Relaxed crystal structures

VPtAl (F-43m), relaxed in PBE:
{"group": "F-43m", "cell": {"a": 5.888}, "sites": [["V", "4a", 0, 0, 0], ["Al", "4b", 0.5, 0.5, 0.5], ["Pt", "4c", 0.25, 0.25, 0.25]]}

VPtIn (F-43m), relaxed in PBE:
{"group": "F-43m", "cell": {"a": 6.143}, "sites": [["V", "4a", 0, 0, 0], ["In", "4b", 0.5, 0.5, 0.5], ["Pt", "4c", 0.25, 0.25, 0.25]]}

MgVPt (F-43m), relaxed in PBE:
{"group": "F-43m", "cell": {"a": 6.086}, "sites": [["V", "4a", 0, 0, 0], ["Mg", "4b", 0.5, 0.5, 0.5], ["Pt", "4c", 0.25, 0.25, 0.25]]}

ScVPt (F-43m), relaxed in PBE:
{"group": "F-43m", "cell": {"a": 6.241}, "sites": [["V", "4a", 0, 0, 0], ["Sc", "4b", 0.5, 0.5, 0.5], ["Pt", "4c", 0.25, 0.25, 0.25]]}
